Relaxed structures from a DFT study of Mo(N(CH3)2)3(NH2) adsorbed on Mo/N-terminated β-Mo2N(001)

They can include metastable forms and reference structures, such as a clean host or a free molecule. Learned potentials proposed many of the starting structures, and made any amorphous part.

A slab (C6H20Mo109N58), relaxed in rev-vdW-DF2 with the first 108 atoms held:
193
Lattice="12.7318 0 0 0 12.7318 0 0 0 30" pbc="T T F"
Mo 2.132 0 6
Mo 6.376 0 6
Mo 10.62 0 6
Mo 2.132 4.244 6
Mo 6.376 4.244 6
Mo 10.62 4.244 6
Mo 2.132 8.488 6
Mo 6.376 8.488 6
Mo 10.62 8.488 6
N 0.01 0 6.094
N 4.254 0 6.094
N 8.498 0 6.094
N 0.01 4.244 6.094
N 4.254 4.244 6.094
N 8.498 4.244 6.094
N 0.01 8.488 6.094
N 4.254 8.488 6.094
N 8.498 8.488 6.094
Mo 0.01 2.122 6.189
Mo 4.254 2.122 6.189
Mo 8.498 2.122 6.189
Mo 0.01 6.366 6.189
Mo 4.254 6.366 6.189
Mo 8.498 6.366 6.189
Mo 0.01 10.61 6.189
Mo 4.254 10.61 6.189
Mo 8.498 10.61 6.189
Mo 2.132 2.122 7.997
Mo 6.376 2.122 7.997
Mo 10.62 2.122 7.997
Mo 2.132 6.366 7.997
Mo 6.376 6.366 7.997
Mo 10.62 6.366 7.997
Mo 2.132 10.61 7.997
Mo 6.376 10.61 7.997
Mo 10.62 10.61 7.997
N 2.132 0 8.091
N 6.376 0 8.091
N 10.62 0 8.091
N 2.132 4.244 8.091
N 6.376 4.244 8.091
N 10.62 4.244 8.091
N 2.132 8.488 8.091
N 6.376 8.488 8.091
N 10.62 8.488 8.091
Mo 0.01 0 8.185
Mo 4.254 0 8.185
Mo 8.498 0 8.185
Mo 0.01 4.244 8.185
Mo 4.254 4.244 8.185
Mo 8.498 4.244 8.185
Mo 0.01 8.488 8.185
Mo 4.254 8.488 8.185
Mo 8.498 8.488 8.185
Mo 0.01 2.122 9.993
Mo 4.254 2.122 9.993
Mo 8.498 2.122 9.993
Mo 0.01 6.366 9.993
Mo 4.254 6.366 9.993
Mo 8.498 6.366 9.993
Mo 0.01 10.61 9.993
Mo 4.254 10.61 9.993
Mo 8.498 10.61 9.993
N 2.132 2.122 10.088
N 6.376 2.122 10.088
N 10.62 2.122 10.088
N 2.132 6.366 10.088
N 6.376 6.366 10.088
N 10.62 6.366 10.088
N 2.132 10.61 10.088
N 6.376 10.61 10.088
N 10.62 10.61 10.088
Mo 2.132 0 10.182
Mo 6.376 0 10.182
Mo 10.62 0 10.182
Mo 2.132 4.244 10.182
Mo 6.376 4.244 10.182
Mo 10.62 4.244 10.182
Mo 2.132 8.488 10.182
Mo 6.376 8.488 10.182
Mo 10.62 8.488 10.182
Mo 0.01 0 11.99
Mo 4.254 0 11.99
Mo 8.498 0 11.99
Mo 0.01 4.244 11.99
Mo 4.254 4.244 11.99
Mo 8.498 4.244 11.99
Mo 0.01 8.488 11.99
Mo 4.254 8.488 11.99
Mo 8.498 8.488 11.99
N 0.01 2.122 12.084
N 4.254 2.122 12.084
N 8.498 2.122 12.084
N 0.01 6.366 12.084
N 4.254 6.366 12.084
N 8.498 6.366 12.084
N 0.01 10.61 12.084
N 4.254 10.61 12.084
N 8.498 10.61 12.084
Mo 2.132 2.122 12.178
Mo 6.376 2.122 12.178
Mo 10.62 2.122 12.178
Mo 2.132 6.366 12.178
Mo 6.376 6.366 12.178
Mo 10.62 6.366 12.178
Mo 2.132 10.61 12.178
Mo 6.376 10.61 12.178
Mo 10.62 10.61 12.178
N 0.016 0.002 14.046
N 0.012 4.244 14.046
N 0.016 8.486 14.046
N 8.507 8.492 14.049
N 8.507 12.727 14.049
N 4.251 4.244 14.058
Mo 6.376 4.244 14.143
N 8.499 4.244 14.055
Mo 10.618 4.244 14.142
Mo 2.11 8.492 14.13
N 4.257 8.492 14.051
Mo 6.382 8.495 14.148
Mo 10.646 8.489 14.139
Mo 2.11 12.728 14.13
N 4.257 12.728 14.051
Mo 6.382 12.725 14.148
Mo 10.646 12.73 14.139
Mo 2.135 4.244 14.152
Mo 0.029 10.61 14.218
Mo 4.304 10.61 14.24
Mo 0.012 2.127 14.257
Mo 4.241 2.122 14.258
Mo 8.513 2.121 14.258
Mo 0.012 6.361 14.258
Mo 4.241 6.366 14.258
Mo 8.513 6.367 14.258
Mo 8.466 10.61 14.256
Mo 4.291 0.012 16.046
Mo 8.446 0.026 16.047
Mo 2.144 2.126 15.967
Mo 6.374 2.129 15.964
Mo 10.619 2.121 15.96
Mo 0.007 4.244 16.035
Mo 2.144 6.362 15.967
Mo 6.374 6.36 15.964
Mo 10.619 6.367 15.96
Mo 4.291 8.476 16.046
Mo 8.446 8.462 16.047
Mo 6.376 10.61 15.969
Mo 10.668 10.61 16.043
Mo 4.251 4.244 16.056
Mo 8.504 4.244 16.053
Mo 1.986 10.61 16.059
N 2.186 0.035 16.242
N 10.579 0.032 16.239
N 2.186 8.454 16.242
N 10.58 8.455 16.24
Mo 0.034 8.555 16.173
Mo 0.032 12.665 16.172
N 6.372 0 16.343
N 2.13 4.244 16.322
N 6.378 4.244 16.298
N 10.621 4.244 16.311
N 6.372 8.488 16.343
Mo 0.21 10.613 18.174
N 10.786 10.608 18.167
N 0.031 0.097 18.34
N 0.04 8.397 18.342
H 10.652 0.444 18.541
H 10.664 8.035 18.544
H 3.648 10.616 18.537
H 2.144 0.31 18.574
H 2.155 8.197 18.574
H 10.344 9.786 18.587
H 10.341 11.425 18.592
H 1.21 1.839 18.658
H 1.23 6.663 18.665
C 1.214 0.76 18.929
H 11.68 1.835 18.889
H 11.702 6.654 18.9
C 1.227 7.743 18.932
C 11.607 0.733 18.994
C 11.621 7.756 18.998
N 1.74 10.619 19.396
C 3.175 10.622 19.531
H 1.185 0.707 20.035
H 1.199 7.801 20.037
H 11.586 0.505 20.078
H 11.597 7.99 20.081
H 3.526 9.735 20.097
H 3.523 11.52 20.084
H 12.678 10.616 20.545
C 1.054 10.621 20.683
H 1.303 9.726 21.284
H 1.295 11.522 21.277

A slab (C6H20Mo109N58, net moment 0.3 μB), relaxed in rev-vdW-DF2 with the first 108 atoms held:
193
Lattice="12.7318 0 0 0 12.7318 0 0 0 30" pbc="T T F"
Mo 2.132 0 6
Mo 6.376 0 6
Mo 10.62 0 6
Mo 2.132 4.244 6
Mo 6.376 4.244 6
Mo 10.62 4.244 6
Mo 2.132 8.488 6
Mo 6.376 8.488 6
Mo 10.62 8.488 6
N 0.01 0 6.094
N 4.254 0 6.094
N 8.498 0 6.094
N 0.01 4.244 6.094
N 4.254 4.244 6.094
N 8.498 4.244 6.094
N 0.01 8.488 6.094
N 4.254 8.488 6.094
N 8.498 8.488 6.094
Mo 0.01 2.122 6.189
Mo 4.254 2.122 6.189
Mo 8.498 2.122 6.189
Mo 0.01 6.366 6.189
Mo 4.254 6.366 6.189
Mo 8.498 6.366 6.189
Mo 0.01 10.61 6.189
Mo 4.254 10.61 6.189
Mo 8.498 10.61 6.189
Mo 2.132 2.122 7.997
Mo 6.376 2.122 7.997
Mo 10.62 2.122 7.997
Mo 2.132 6.366 7.997
Mo 6.376 6.366 7.997
Mo 10.62 6.366 7.997
Mo 2.132 10.61 7.997
Mo 6.376 10.61 7.997
Mo 10.62 10.61 7.997
N 2.132 0 8.091
N 6.376 0 8.091
N 10.62 0 8.091
N 2.132 4.244 8.091
N 6.376 4.244 8.091
N 10.62 4.244 8.091
N 2.132 8.488 8.091
N 6.376 8.488 8.091
N 10.62 8.488 8.091
Mo 0.01 0 8.185
Mo 4.254 0 8.185
Mo 8.498 0 8.185
Mo 0.01 4.244 8.185
Mo 4.254 4.244 8.185
Mo 8.498 4.244 8.185
Mo 0.01 8.488 8.185
Mo 4.254 8.488 8.185
Mo 8.498 8.488 8.185
Mo 0.01 2.122 9.993
Mo 4.254 2.122 9.993
Mo 8.498 2.122 9.993
Mo 0.01 6.366 9.993
Mo 4.254 6.366 9.993
Mo 8.498 6.366 9.993
Mo 0.01 10.61 9.993
Mo 4.254 10.61 9.993
Mo 8.498 10.61 9.993
N 2.132 2.122 10.088
N 6.376 2.122 10.088
N 10.62 2.122 10.088
N 2.132 6.366 10.088
N 6.376 6.366 10.088
N 10.62 6.366 10.088
N 2.132 10.61 10.088
N 6.376 10.61 10.088
N 10.62 10.61 10.088
Mo 2.132 0 10.182
Mo 6.376 0 10.182
Mo 10.62 0 10.182
Mo 2.132 4.244 10.182
Mo 6.376 4.244 10.182
Mo 10.62 4.244 10.182
Mo 2.132 8.488 10.182
Mo 6.376 8.488 10.182
Mo 10.62 8.488 10.182
Mo 0.01 0 11.99
Mo 4.254 0 11.99
Mo 8.498 0 11.99
Mo 0.01 4.244 11.99
Mo 4.254 4.244 11.99
Mo 8.498 4.244 11.99
Mo 0.01 8.488 11.99
Mo 4.254 8.488 11.99
Mo 8.498 8.488 11.99
N 0.01 2.122 12.084
N 4.254 2.122 12.084
N 8.498 2.122 12.084
N 0.01 6.366 12.084
N 4.254 6.366 12.084
N 8.498 6.366 12.084
N 0.01 10.61 12.084
N 4.254 10.61 12.084
N 8.498 10.61 12.084
Mo 2.132 2.122 12.178
Mo 6.376 2.122 12.178
Mo 10.62 2.122 12.178
Mo 2.132 6.366 12.178
Mo 6.376 6.366 12.178
Mo 10.62 6.366 12.178
Mo 2.132 10.61 12.178
Mo 6.376 10.61 12.178
Mo 10.62 10.61 12.178
N 0.01 4.234 14.021
N 0.01 8.477 14.046
N 0.01 12.715 14.041
N 4.249 0.009 14.053
N 8.503 0.009 14.054
Mo 2.104 4.23 14.149
N 4.247 4.238 14.054
N 8.505 4.239 14.054
Mo 10.648 4.23 14.15
Mo 2.132 8.483 14.133
N 4.255 8.49 14.053
Mo 6.376 8.484 14.142
N 8.497 8.49 14.053
Mo 10.62 8.483 14.133
Mo 2.113 12.717 14.137
Mo 10.639 12.717 14.137
Mo 6.376 0.014 14.153
Mo 0.01 2.137 14.238
Mo 6.376 4.232 14.152
Mo 4.298 2.124 14.254
Mo 8.454 2.124 14.255
Mo 0.01 6.361 14.267
Mo 4.233 6.365 14.256
Mo 8.518 6.365 14.256
Mo 0.01 10.613 14.253
Mo 4.226 10.614 14.259
Mo 8.526 10.614 14.258
Mo 6.376 2.12 15.969
Mo 4.301 4.271 16.049
Mo 8.451 4.271 16.049
Mo 2.156 6.38 15.968
Mo 6.376 6.38 15.965
Mo 10.596 6.38 15.968
Mo 0.01 8.49 16.037
Mo 2.152 10.603 15.972
Mo 6.376 10.6 15.963
Mo 10.6 10.603 15.972
Mo 4.289 12.715 16.049
Mo 8.463 12.714 16.05
Mo 0.01 0.162 16.076
Mo 2.104 2.118 16.146
Mo 10.648 2.118 16.145
Mo 0.01 4.172 16.132
Mo 4.241 8.492 16.051
Mo 8.511 8.492 16.052
N 6.376 -0.001 16.341
N 6.376 4.246 16.345
N 2.169 4.297 16.25
N 10.583 4.297 16.251
N 2.127 8.49 16.309
N 6.376 8.489 16.292
N 10.625 8.49 16.309
N 2.157 12.676 16.257
N 10.595 12.676 16.257
Mo 0.012 2.02 18.159
N 2.221 2.145 18.334
N 10.535 2.144 18.334
N 0.01 4.163 18.253
H 12.723 11.234 18.422
H 2.572 4.256 18.542
H 10.182 4.254 18.542
H 2.426 0.033 18.589
H 10.33 0.031 18.587
H 3.961 0.963 18.655
H 8.796 0.962 18.661
H 0.831 4.599 18.681
H 11.921 4.6 18.681
H 3.98 3.228 18.823
H 8.776 3.223 18.831
C 2.882 0.964 18.93
C 9.876 0.962 18.931
C 2.881 3.298 18.97
C 9.876 3.296 18.973
N 0.012 0.408 19.296
C 0.004 11.704 19.418
H 2.837 1.008 20.035
H 9.927 1.004 20.036
H 0.9 11.34 19.963
H 11.847 11.352 19.982
H 2.697 3.305 20.063
H 10.067 3.304 20.065
H 0.023 2.192 20.467
C 0.018 1.08 20.588
H 0.916 0.83 21.183
H 11.85 0.838 21.186

A slab (C6H20Mo109N58), relaxed in rev-vdW-DF2 with the first 108 atoms held:
193
Lattice="12.7318 0 0 0 12.7318 0 0 0 30" pbc="T T F"
Mo 2.132 0 6
Mo 6.376 0 6
Mo 10.62 0 6
Mo 2.132 4.244 6
Mo 6.376 4.244 6
Mo 10.62 4.244 6
Mo 2.132 8.488 6
Mo 6.376 8.488 6
Mo 10.62 8.488 6
N 0.01 0 6.094
N 4.254 0 6.094
N 8.498 0 6.094
N 0.01 4.244 6.094
N 4.254 4.244 6.094
N 8.498 4.244 6.094
N 0.01 8.488 6.094
N 4.254 8.488 6.094
N 8.498 8.488 6.094
Mo 0.01 2.122 6.189
Mo 4.254 2.122 6.189
Mo 8.498 2.122 6.189
Mo 0.01 6.366 6.189
Mo 4.254 6.366 6.189
Mo 8.498 6.366 6.189
Mo 0.01 10.61 6.189
Mo 4.254 10.61 6.189
Mo 8.498 10.61 6.189
Mo 2.132 2.122 7.997
Mo 6.376 2.122 7.997
Mo 10.62 2.122 7.997
Mo 2.132 6.366 7.997
Mo 6.376 6.366 7.997
Mo 10.62 6.366 7.997
Mo 2.132 10.61 7.997
Mo 6.376 10.61 7.997
Mo 10.62 10.61 7.997
N 2.132 0 8.091
N 6.376 0 8.091
N 10.62 0 8.091
N 2.132 4.244 8.091
N 6.376 4.244 8.091
N 10.62 4.244 8.091
N 2.132 8.488 8.091
N 6.376 8.488 8.091
N 10.62 8.488 8.091
Mo 0.01 0 8.185
Mo 4.254 0 8.185
Mo 8.498 0 8.185
Mo 0.01 4.244 8.185
Mo 4.254 4.244 8.185
Mo 8.498 4.244 8.185
Mo 0.01 8.488 8.185
Mo 4.254 8.488 8.185
Mo 8.498 8.488 8.185
Mo 0.01 2.122 9.993
Mo 4.254 2.122 9.993
Mo 8.498 2.122 9.993
Mo 0.01 6.366 9.993
Mo 4.254 6.366 9.993
Mo 8.498 6.366 9.993
Mo 0.01 10.61 9.993
Mo 4.254 10.61 9.993
Mo 8.498 10.61 9.993
N 2.132 2.122 10.088
N 6.376 2.122 10.088
N 10.62 2.122 10.088
N 2.132 6.366 10.088
N 6.376 6.366 10.088
N 10.62 6.366 10.088
N 2.132 10.61 10.088
N 6.376 10.61 10.088
N 10.62 10.61 10.088
Mo 2.132 0 10.182
Mo 6.376 0 10.182
Mo 10.62 0 10.182
Mo 2.132 4.244 10.182
Mo 6.376 4.244 10.182
Mo 10.62 4.244 10.182
Mo 2.132 8.488 10.182
Mo 6.376 8.488 10.182
Mo 10.62 8.488 10.182
Mo 0.01 0 11.99
Mo 4.254 0 11.99
Mo 8.498 0 11.99
Mo 0.01 4.244 11.99
Mo 4.254 4.244 11.99
Mo 8.498 4.244 11.99
Mo 0.01 8.488 11.99
Mo 4.254 8.488 11.99
Mo 8.498 8.488 11.99
N 0.01 2.122 12.084
N 4.254 2.122 12.084
N 8.498 2.122 12.084
N 0.01 6.366 12.084
N 4.254 6.366 12.084
N 8.498 6.366 12.084
N 0.01 10.61 12.084
N 4.254 10.61 12.084
N 8.498 10.61 12.084
Mo 2.132 2.122 12.178
Mo 6.376 2.122 12.178
Mo 10.62 2.122 12.178
Mo 2.132 6.366 12.178
Mo 6.376 6.366 12.178
Mo 10.62 6.366 12.178
Mo 2.132 10.61 12.178
Mo 6.376 10.61 12.178
Mo 10.62 10.61 12.178
N 0.012 0.001 14.045
N 0.015 4.243 14.046
N 8.507 4.249 14.049
N 0.016 8.491 14.045
N 8.507 8.484 14.049
N 4.251 0 14.057
Mo 6.376 0 14.143
N 8.499 0.001 14.055
Mo 10.618 0.001 14.142
Mo 2.11 4.249 14.131
N 4.257 4.249 14.05
Mo 10.646 4.246 14.141
Mo 6.382 4.251 14.148
Mo 2.11 8.484 14.13
N 4.257 8.484 14.051
Mo 6.382 8.481 14.148
Mo 10.646 8.487 14.138
Mo 2.135 0.001 14.152
Mo 0.029 6.366 14.218
Mo 4.304 6.366 14.24
Mo 0.012 2.119 14.258
Mo 4.241 2.123 14.258
Mo 8.513 2.123 14.259
Mo 8.466 6.366 14.256
Mo 0.012 10.616 14.257
Mo 4.241 10.61 14.258
Mo 8.512 10.61 14.258
Mo 0.007 0.001 16.035
Mo 2.144 2.119 15.968
Mo 6.374 2.116 15.964
Mo 10.619 2.124 15.961
Mo 4.291 4.232 16.046
Mo 8.447 4.218 16.047
Mo 6.376 6.366 15.969
Mo 10.668 6.367 16.043
Mo 4.291 8.5 16.046
Mo 8.445 8.514 16.047
Mo 2.144 10.615 15.967
Mo 6.374 10.617 15.964
Mo 10.619 10.61 15.959
Mo 4.251 0.001 16.056
Mo 8.504 0.001 16.053
Mo 1.986 6.367 16.059
N 2.186 4.211 16.242
N 10.58 4.212 16.242
Mo 0.033 4.313 16.174
Mo 0.031 8.423 16.171
N 2.186 8.524 16.242
N 10.578 8.521 16.238
N 2.129 0.001 16.322
N 6.378 0 16.298
N 10.621 0.001 16.311
N 6.372 4.245 16.343
N 6.371 8.488 16.343
Mo 0.209 6.38 18.174
N 10.785 6.367 18.167
N 0.042 4.164 18.344
N 0.027 8.596 18.338
H 10.667 3.796 18.545
H 3.646 6.357 18.534
H 10.647 8.936 18.539
H 2.157 3.968 18.576
H 10.344 5.545 18.587
H 10.339 7.184 18.592
H 2.139 8.814 18.574
H 1.203 10.343 18.644
H 1.233 2.434 18.682
H 11.709 2.423 18.917
C 1.23 3.516 18.939
C 1.208 9.265 18.924
H 11.669 10.335 18.873
C 11.623 3.525 19.005
C 11.601 9.233 18.987
N 1.739 6.393 19.396
C 3.175 6.384 19.528
H 1.203 3.585 20.043
H 1.178 9.222 20.029
H 11.596 3.77 20.085
H 3.517 5.502 20.108
H 3.532 7.287 20.066
H 11.582 9.014 20.074
H 12.68 6.424 20.546
C 1.055 6.414 20.683
H 1.293 5.521 21.29
H 1.31 7.317 21.27

A slab (C6H20Mo109N58, net moment 0.3 μB), relaxed in rev-vdW-DF2 with the first 108 atoms held:
193
Lattice="12.7318 0 0 0 12.7318 0 0 0 30" pbc="T T F"
Mo 2.132 0 6
Mo 6.376 0 6
Mo 10.62 0 6
Mo 2.132 4.244 6
Mo 6.376 4.244 6
Mo 10.62 4.244 6
Mo 2.132 8.488 6
Mo 6.376 8.488 6
Mo 10.62 8.488 6
N 0.01 0 6.094
N 4.254 0 6.094
N 8.498 0 6.094
N 0.01 4.244 6.094
N 4.254 4.244 6.094
N 8.498 4.244 6.094
N 0.01 8.488 6.094
N 4.254 8.488 6.094
N 8.498 8.488 6.094
Mo 0.01 2.122 6.189
Mo 4.254 2.122 6.189
Mo 8.498 2.122 6.189
Mo 0.01 6.366 6.189
Mo 4.254 6.366 6.189
Mo 8.498 6.366 6.189
Mo 0.01 10.61 6.189
Mo 4.254 10.61 6.189
Mo 8.498 10.61 6.189
Mo 2.132 2.122 7.997
Mo 6.376 2.122 7.997
Mo 10.62 2.122 7.997
Mo 2.132 6.366 7.997
Mo 6.376 6.366 7.997
Mo 10.62 6.366 7.997
Mo 2.132 10.61 7.997
Mo 6.376 10.61 7.997
Mo 10.62 10.61 7.997
N 2.132 0 8.091
N 6.376 0 8.091
N 10.62 0 8.091
N 2.132 4.244 8.091
N 6.376 4.244 8.091
N 10.62 4.244 8.091
N 2.132 8.488 8.091
N 6.376 8.488 8.091
N 10.62 8.488 8.091
Mo 0.01 0 8.185
Mo 4.254 0 8.185
Mo 8.498 0 8.185
Mo 0.01 4.244 8.185
Mo 4.254 4.244 8.185
Mo 8.498 4.244 8.185
Mo 0.01 8.488 8.185
Mo 4.254 8.488 8.185
Mo 8.498 8.488 8.185
Mo 0.01 2.122 9.993
Mo 4.254 2.122 9.993
Mo 8.498 2.122 9.993
Mo 0.01 6.366 9.993
Mo 4.254 6.366 9.993
Mo 8.498 6.366 9.993
Mo 0.01 10.61 9.993
Mo 4.254 10.61 9.993
Mo 8.498 10.61 9.993
N 2.132 2.122 10.088
N 6.376 2.122 10.088
N 10.62 2.122 10.088
N 2.132 6.366 10.088
N 6.376 6.366 10.088
N 10.62 6.366 10.088
N 2.132 10.61 10.088
N 6.376 10.61 10.088
N 10.62 10.61 10.088
Mo 2.132 0 10.182
Mo 6.376 0 10.182
Mo 10.62 0 10.182
Mo 2.132 4.244 10.182
Mo 6.376 4.244 10.182
Mo 10.62 4.244 10.182
Mo 2.132 8.488 10.182
Mo 6.376 8.488 10.182
Mo 10.62 8.488 10.182
Mo 0.01 0 11.99
Mo 4.254 0 11.99
Mo 8.498 0 11.99
Mo 0.01 4.244 11.99
Mo 4.254 4.244 11.99
Mo 8.498 4.244 11.99
Mo 0.01 8.488 11.99
Mo 4.254 8.488 11.99
Mo 8.498 8.488 11.99
N 0.01 2.122 12.084
N 4.254 2.122 12.084
N 8.498 2.122 12.084
N 0.01 6.366 12.084
N 4.254 6.366 12.084
N 8.498 6.366 12.084
N 0.01 10.61 12.084
N 4.254 10.61 12.084
N 8.498 10.61 12.084
Mo 2.132 2.122 12.178
Mo 6.376 2.122 12.178
Mo 10.62 2.122 12.178
Mo 2.132 6.366 12.178
Mo 6.376 6.366 12.178
Mo 10.62 6.366 12.178
Mo 2.132 10.61 12.178
Mo 6.376 10.61 12.178
Mo 10.62 10.61 12.178
N 0.01 4.233 14.046
N 0.01 8.471 14.041
N 0.01 12.722 14.021
Mo 2.132 4.239 14.133
N 4.254 4.246 14.054
Mo 6.376 4.24 14.142
N 8.497 4.246 14.054
Mo 10.62 4.239 14.133
Mo 2.113 8.473 14.137
N 4.248 8.497 14.054
N 8.503 8.497 14.054
Mo 10.639 8.473 14.137
Mo 2.104 12.718 14.15
N 4.247 12.726 14.054
N 8.505 12.726 14.054
Mo 10.647 12.718 14.149
Mo 6.376 8.502 14.153
Mo 0.01 10.625 14.238
Mo 6.376 12.72 14.152
Mo 0.01 2.118 14.267
Mo 4.233 2.121 14.256
Mo 8.518 2.121 14.256
Mo 0.01 6.369 14.253
Mo 4.225 6.37 14.258
Mo 8.526 6.37 14.258
Mo 4.298 10.612 14.254
Mo 8.454 10.612 14.254
Mo 4.301 0.027 16.049
Mo 8.45 0.027 16.049
Mo 2.156 2.136 15.968
Mo 6.376 2.136 15.965
Mo 10.596 2.136 15.968
Mo 0.01 4.245 16.037
Mo 2.152 6.359 15.972
Mo 6.376 6.356 15.963
Mo 10.599 6.359 15.972
Mo 4.289 8.471 16.05
Mo 8.462 8.471 16.049
Mo 6.376 10.608 15.969
Mo 4.24 4.248 16.052
Mo 8.511 4.248 16.051
Mo 0.009 8.65 16.075
Mo 2.103 10.605 16.146
Mo 10.647 10.606 16.145
Mo 0.01 12.66 16.133
N 6.376 0.002 16.345
N 2.169 0.053 16.251
N 10.583 0.053 16.25
N 2.127 4.246 16.309
N 6.376 4.246 16.292
N 10.625 4.246 16.309
N 2.156 8.432 16.257
N 10.595 8.432 16.257
N 6.376 8.487 16.341
Mo 0.009 10.508 18.158
N 2.217 10.63 18.334
N 10.532 10.635 18.333
N 0.01 12.652 18.254
H 12.715 6.988 18.402
H 2.571 0.009 18.542
H 10.183 0.014 18.54
H 2.418 8.518 18.59
H 10.321 8.523 18.586
H 0.83 0.355 18.683
H 11.921 0.357 18.681
H 3.955 9.446 18.655
H 8.789 9.458 18.659
H 3.977 11.71 18.829
H 8.774 11.719 18.824
C 2.876 9.449 18.931
C 9.869 9.456 18.93
C 2.877 11.783 18.972
C 9.873 11.789 18.969
N 0.004 8.89 19.285
C 12.721 7.454 19.401
H 0.88 7.085 19.951
H 11.826 7.102 19.955
H 2.832 9.493 20.036
H 9.918 9.498 20.035
H 2.688 11.791 20.064
H 10.06 11.796 20.062
H 0.019 10.668 20.466
C 0.01 9.555 20.582
H 0.908 9.298 21.176
H 11.842 9.313 21.178
